Relaxed surfaces of CaRhO3 (Cmcm)

Miller indices refer to the conventional cell with roughly a = 3.1 Å, b = 9.8 Å, c = 7.3 Å. A slab's termination, or an adsorbate's site, needn't be the most stable one. Unless it was free, the lattice is the bulk crystal's, which may come from another functional.

A (010) slab with Rh2O6 beyond the crystal's formula (Ca4O18Rh6, net moment 9.8 μB), relaxed in r2SCAN:
28
Lattice="3.1074 0 0 0 7.2882 0 0 0 27.2898" pbc="T T F"
O 0 0.407 7.625
O 0 3.238 7.625
O 1.554 5.466 8.199
Rh 1.554 0.014 8.687
Rh 1.554 3.63 8.687
O 1.554 1.822 9.475
O 0 3.98 10.015
O 0 6.952 10.015
Ca 0 1.822 11.158
Ca 1.554 5.466 11.152
O 1.554 0.393 12.423
O 1.554 3.251 12.423
O 0 5.466 12.892
Rh 0 0 13.645
Rh 0 3.644 13.645
O 0 1.822 14.398
O 1.554 4.037 14.866
O 1.554 6.895 14.866
Ca 1.554 1.822 16.138
Ca 0 5.466 16.132
O 0 0.336 17.275
O 0 3.308 17.275
O 1.554 5.466 17.815
Rh 1.554 3.659 18.602
Rh 1.554 7.274 18.602
O 1.554 1.822 19.091
O 0 4.051 19.665
O 0 6.882 19.665

A (010) slab with Rh2O6 beyond the crystal's formula (Ca10O36Rh12, net moment 16 μB), relaxed in r2SCAN:
58
Lattice="6.2147 0 0 0 7.2882 0 0 0 29.71" pbc="T T F"
Ca 0 1.822 7.868
O 1.515 0.397 8.765
O 4.7 0.397 8.765
O 1.515 3.247 8.765
O 4.7 3.247 8.765
O 0 5.466 9.413
O 3.107 5.466 9.413
Rh 3.107 0.004 9.907
Rh 3.107 3.64 9.907
Rh 0 3.682 9.967
Rh 0 7.25 9.967
O 0 1.822 10.681
O 3.107 1.822 10.666
O 1.574 3.996 11.221
O 4.641 3.996 11.221
O 1.574 6.936 11.221
O 4.641 6.936 11.221
Ca 1.557 1.822 12.37
Ca 4.658 1.822 12.37
Ca 0 5.466 12.412
Ca 3.107 5.466 12.377
O 0 0.384 13.621
O 3.107 0.388 13.627
O 0 3.26 13.621
O 3.107 3.256 13.627
O 1.556 5.466 14.113
O 4.659 5.466 14.113
Rh 1.555 0 14.855
Rh 4.659 0 14.855
Rh 1.555 3.644 14.855
Rh 4.659 3.644 14.855
O 1.556 1.822 15.597
O 4.659 1.822 15.597
O 0 4.028 16.089
O 3.107 4.032 16.083
O 0 6.904 16.089
O 3.107 6.9 16.083
Ca 0 1.822 17.298
Ca 3.107 1.822 17.333
Ca 1.557 5.466 17.34
Ca 4.658 5.466 17.34
O 1.574 0.352 18.489
O 4.641 0.352 18.489
O 1.574 3.292 18.489
O 4.641 3.292 18.489
O 0 5.466 19.029
O 3.107 5.466 19.044
Rh 0 0.038 19.743
Rh 0 3.606 19.743
Rh 3.107 3.648 19.803
Rh 3.107 7.284 19.803
O 0 1.822 20.297
O 3.107 1.822 20.297
O 1.515 4.041 20.945
O 4.7 4.041 20.945
O 1.515 6.891 20.945
O 4.7 6.891 20.945
Ca 0 5.466 21.842

A (010) slab with Rh4O14 beyond the crystal's formula (Ca8O38Rh12, net moment 13.1 μB), relaxed in r2SCAN:
58
Lattice="6.2147 0 0 0 7.2882 0 0 0 33.1152" pbc="T T F"
O 0 1.822 9.713
O 0 0.592 10.438
O 0 3.052 10.438
O 3.107 0.45 10.541
O 3.107 3.194 10.541
O 1.536 5.466 11.134
O 4.678 5.466 11.134
Rh 1.601 0.02 11.626
Rh 4.613 0.02 11.626
Rh 1.601 3.624 11.626
Rh 4.613 3.624 11.626
O 1.581 1.822 12.411
O 4.634 1.822 12.411
O 0 3.964 12.901
O 3.107 4 12.937
O 3.107 6.932 12.937
O 0 6.969 12.901
Ca 0 1.822 14.067
Ca 3.107 1.822 14.117
Ca 1.538 5.466 14.063
Ca 4.676 5.466 14.063
O 1.553 0.389 15.332
O 4.661 0.389 15.332
O 1.553 3.255 15.332
O 4.661 3.255 15.332
O 0 5.466 15.81
O 3.107 5.466 15.801
Rh 0 0.003 16.558
Rh 0 3.641 16.558
Rh 3.107 3.648 16.557
Rh 3.107 7.285 16.557
O 0 1.822 17.314
O 3.107 1.822 17.305
O 1.554 4.033 17.783
O 4.661 4.033 17.783
O 1.554 6.9 17.783
O 4.661 6.9 17.783
Ca 0 5.466 18.998
Ca 3.107 5.466 19.048
Ca 1.569 1.822 19.052
Ca 4.646 1.822 19.052
O 3.107 0.32 20.215
O 0 0.356 20.179
O 0 3.288 20.179
O 3.107 3.325 20.215
O 1.526 5.466 20.705
O 4.689 5.466 20.705
Rh 1.506 3.665 21.49
Rh 4.709 3.665 21.49
Rh 1.506 7.268 21.49
Rh 4.709 7.268 21.49
O 1.571 1.822 21.981
O 4.644 1.822 21.981
O 0 4.095 22.574
O 0 6.838 22.574
O 3.107 4.237 22.677
O 3.107 6.696 22.677
O 3.107 5.466 23.402

A (010) slab with Rh2O10 beyond the crystal's formula (Ca6O28Rh8, net moment 16 μB), relaxed in r2SCAN:
42
Lattice="3.1074 0 0 0 14.5765 0 0 0 28.2212" pbc="T T F"
O 0 8.426 7.536
O 0 9.71 7.517
Ca 1.554 9.083 9.379
O 0 7.695 10.441
O 0 10.507 10.401
O 0 0.411 10.516
O 0 3.253 10.56
O 1.554 5.468 11.148
O 1.554 12.754 11.078
Rh 1.554 0.039 11.609
Rh 1.554 10.977 11.604
Rh 1.554 3.607 11.659
Rh 1.554 7.246 11.653
O 1.554 9.118 12.337
O 1.554 1.814 12.437
O 0 6.946 12.928
O 0 11.291 12.869
O 0 14.231 12.902
O 0 3.979 12.962
Ca 0 1.792 14.138
Ca 0 9.14 14.066
Ca 1.554 12.784 14.084
Ca 1.554 5.436 14.156
O 1.554 0.345 15.319
O 1.554 7.631 15.293
O 1.554 10.598 15.259
O 1.554 3.285 15.352
O 0 12.762 15.784
O 0 5.458 15.884
Rh 0 3.599 16.617
Rh 0 7.33 16.568
Rh 0 10.969 16.562
Rh 0 14.537 16.612
O 0 1.822 17.143
O 0 9.108 17.074
O 1.554 11.323 17.661
O 1.554 14.165 17.705
O 1.554 4.07 17.82
O 1.554 6.882 17.78
Ca 0 5.493 18.842
O 1.554 4.866 20.705
O 1.554 6.15 20.685
